Relaxed surfaces of SnHf2O6 (P42/mnm)

Miller indices refer to the conventional cell with roughly a = 4.8 Å, c = 9.6 Å. A slab's termination, or an adsorbate's site, needn't be the most stable one. Unless it was free, the lattice is the bulk crystal's, which may come from another functional.

A (110) slab with H added as an adsorbate (1 H, 12 Hf, 36 O and 6 Sn atoms, net moment 1 μB), relaxed in r2SCAN with the first 36 atoms held:
55
Lattice="6.8119 0 0 0 9.6462 0 0 0 24.4857" pbc="T T F"
O 0 0 6.282
O 0 3.217 6.301
O 0 6.429 6.301
Hf 0 1.601 7.406
O 2.146 1.582 7.438
O 4.666 1.582 7.438
O 2.142 4.823 7.448
O 4.669 4.823 7.448
Hf 0 8.045 7.406
O 2.146 8.064 7.438
O 4.666 8.064 7.438
Sn 0 4.823 7.476
Sn 3.406 0 7.663
Hf 3.406 3.226 7.7
Hf 3.406 6.42 7.7
O 0 3.265 8.929
O 0 6.381 8.929
O 0 0 8.961
O 3.406 0 9.674
O 3.406 3.228 9.652
O 3.406 6.419 9.652
Sn 0 0 10.993
O 1.363 1.622 10.993
Hf 3.406 1.584 10.993
O 5.449 1.622 10.993
Hf 0 3.209 10.993
O 1.391 4.823 10.993
Sn 3.406 4.823 10.993
O 5.421 4.823 10.993
Hf 0 6.437 10.993
O 1.363 8.024 10.993
O 5.449 8.024 10.993
Hf 3.406 8.062 10.993
O 3.406 0 12.312
O 3.406 3.228 12.334
O 3.406 6.419 12.334
O 6.811 0.008 13.026
O 6.811 3.255 13.054
O -0.001 6.368 13.109
Hf 3.405 3.234 14.28
Hf 3.404 6.436 14.273
Sn 6.811 4.793 14.446
Hf 6.811 8.16 14.437
Sn 3.406 0.017 14.475
O 2.092 1.713 14.486
O 4.718 1.713 14.486
O 4.731 7.949 14.493
O 2.077 7.951 14.492
Hf 6.811 1.684 14.62
O 2.113 4.844 14.57
O 4.696 4.845 14.572
O 6.81 0.008 15.677
O 6.81 3.288 15.748
O 0 6.426 15.757
H 6.802 6.275 16.703

A (110) slab (12 Hf, 36 O and 6 Sn atoms), relaxed in HSE06+D4 with the first 36 atoms held:
54
Lattice="6.8119 0 0 0 9.6462 0 0 0 24.4857" pbc="T T F"
O 0 0 6.282
O 0 3.217 6.301
O 0 6.429 6.301
Hf 0 1.601 7.406
O 2.146 1.582 7.438
O 4.666 1.582 7.438
O 2.142 4.823 7.448
O 4.669 4.823 7.448
Hf 0 8.045 7.406
O 2.146 8.064 7.438
O 4.666 8.064 7.438
Sn 0 4.823 7.476
Sn 3.406 0 7.663
Hf 3.406 3.226 7.7
Hf 3.406 6.42 7.7
O 0 3.265 8.929
O 0 6.381 8.929
O 0 0 8.961
O 3.406 0 9.674
O 3.406 3.228 9.652
O 3.406 6.419 9.652
Sn 0 0 10.993
O 1.363 1.622 10.993
Hf 3.406 1.584 10.993
O 5.449 1.622 10.993
Hf 0 3.209 10.993
O 1.391 4.823 10.993
Sn 3.406 4.823 10.993
O 5.421 4.823 10.993
Hf 0 6.437 10.993
O 1.363 8.024 10.993
O 5.449 8.024 10.993
Hf 3.406 8.062 10.993
O 3.406 0 12.312
O 3.406 3.228 12.334
O 3.406 6.419 12.334
O 0 0 13.012
O 0 3.267 13.049
O 0 6.379 13.049
Sn 3.406 0 14.307
Hf 3.406 3.225 14.282
Hf 3.406 6.421 14.282
O 2.15 1.577 14.53
O 4.661 1.577 14.53
Sn 0 4.823 14.491
O 2.145 4.823 14.52
O 4.667 4.823 14.52
O 2.15 8.069 14.53
O 4.661 8.069 14.53
Hf 0 1.601 14.558
Hf 0 8.045 14.558
O 0 0 15.677
O 0 3.22 15.657
O 0 6.426 15.657

A (110) slab with H added as an adsorbate (1 H, 12 Hf, 36 O and 6 Sn atoms, net moment 1 μB), relaxed in HSE06+D4 with the first 36 atoms held:
55
Lattice="6.8119 0 0 0 9.6462 0 0 0 24.4857" pbc="T T F"
O 0 0 6.282
O 0 3.217 6.301
O 0 6.429 6.301
Hf 0 1.601 7.406
O 2.146 1.582 7.438
O 4.666 1.582 7.438
O 2.142 4.823 7.448
O 4.669 4.823 7.448
Hf 0 8.045 7.406
O 2.146 8.064 7.438
O 4.666 8.064 7.438
Sn 0 4.823 7.476
Sn 3.406 0 7.663
Hf 3.406 3.226 7.7
Hf 3.406 6.42 7.7
O 0 3.265 8.929
O 0 6.381 8.929
O 0 0 8.961
O 3.406 0 9.674
O 3.406 3.228 9.652
O 3.406 6.419 9.652
Sn 0 0 10.993
O 1.363 1.622 10.993
Hf 3.406 1.584 10.993
O 5.449 1.622 10.993
Hf 0 3.209 10.993
O 1.391 4.823 10.993
Sn 3.406 4.823 10.993
O 5.421 4.823 10.993
Hf 0 6.437 10.993
O 1.363 8.024 10.993
O 5.449 8.024 10.993
Hf 3.406 8.062 10.993
O 3.406 0 12.312
O 3.406 3.228 12.334
O 3.406 6.419 12.334
O 0 0.007 13.013
O 0 3.257 13.046
O 0 6.365 13.102
Hf 3.406 3.233 14.276
Hf 3.405 6.437 14.269
Sn 0 4.791 14.425
Hf 0 8.158 14.419
Sn 3.406 0.018 14.451
O 2.095 1.711 14.471
O 4.717 1.711 14.47
O 2.08 7.952 14.476
O 4.731 7.951 14.477
Hf 0 1.682 14.597
O 2.115 4.845 14.552
O 4.696 4.845 14.553
O 0 0.008 15.651
O 0 3.291 15.718
O 0.001 6.42 15.733
H 6.804 6.271 16.676
